Relaxed point defects in Ti2InN (P63/mmc)

Each is one defect in a periodic cell, named by the atoms that it adds and removes. Nearby atoms may have rearranged, and its site needn't be the most stable one. Unless it was free, the lattice is the bulk crystal's, which may come from another functional.

One interstitial S atom (In18N18STi36), relaxed in r2SCAN with the lattice free:
73
Lattice="4.6187 7.9998 0.0001 4.6187 -7.9998 -0.0001 0 0.0001 -14.3228" pbc="T T T"
N 4.6 -2.666 -14.277
N 7.678 -2.666 -14.277
N 6.139 -0.001 -14.277
N 6.139 -5.304 -14.194
N 3.085 -0.014 -14.194
N 9.193 -0.014 -14.194
N 4.652 2.697 -14.227
N 7.626 2.697 -14.227
N 6.139 5.272 -14.227
Ti 6.139 -1.778 -13.161
Ti 4.588 -4.422 -13.135
Ti 3.073 -1.798 -13.135
Ti 1.52 0.889 -13.095
Ti 4.624 0.888 -13.135
Ti 7.654 0.888 -13.135
Ti 3.071 3.577 -13.135
Ti 6.139 3.555 -13.122
Ti 4.586 6.201 -13.135
In 4.593 -6.218 -10.739
In 3.064 -3.553 -10.743
In 6.139 -3.546 -10.746
In 1.52 -0.896 -10.739
In 4.608 -0.894 -10.746
In 7.67 -0.894 -10.746
In 3.066 1.781 -10.739
In 6.139 1.772 -10.743
In 4.594 4.447 -10.743
Ti 4.604 -4.42 -8.359
Ti 3.083 -1.785 -8.359
Ti 1.52 0.889 -8.364
Ti 4.617 0.872 -8.359
Ti 7.66 0.872 -8.359
Ti 3.054 3.579 -8.359
Ti 6.139 3.555 -8.364
Ti 4.576 6.215 -8.359
Ti 6.139 -1.778 -8.324
N 6.139 -5.318 -7.258
N 3.072 -0.007 -7.258
N 9.205 -0.007 -7.258
N 4.645 2.693 -7.276
N 7.632 2.693 -7.276
N 6.139 5.28 -7.276
N 4.602 -2.665 -7.203
N 7.675 -2.665 -7.203
N 6.139 -0.004 -7.203
Ti 4.51 -6.171 -6.23
Ti 1.52 -0.992 -6.23
Ti 3.148 1.829 -6.23
Ti 3.055 -3.558 -6.09
Ti 6.139 -3.561 -6.064
Ti 4.594 -0.886 -6.064
Ti 7.683 -0.886 -6.064
Ti 6.139 1.783 -6.09
Ti 4.604 4.442 -6.09
In 1.52 0.889 -4.465
In 4.582 -4.437 -3.597
In 3.057 -1.796 -3.597
In 6.139 -1.778 -3.594
In 4.614 0.9 -3.597
In 7.664 0.9 -3.597
In 3.077 3.562 -3.597
In 6.139 3.555 -3.6
In 4.602 6.204 -3.597
S 1.52 0.889 -2.236
Ti 3.058 -3.556 -1.088
Ti 6.139 -3.534 -1.095
Ti 4.618 -0.9 -1.095
Ti 7.659 -0.9 -1.095
Ti 6.139 1.779 -1.088
Ti 4.6 4.444 -1.088
Ti 4.542 -6.189 -0.934
Ti 1.52 -0.955 -0.934
Ti 3.116 1.811 -0.934
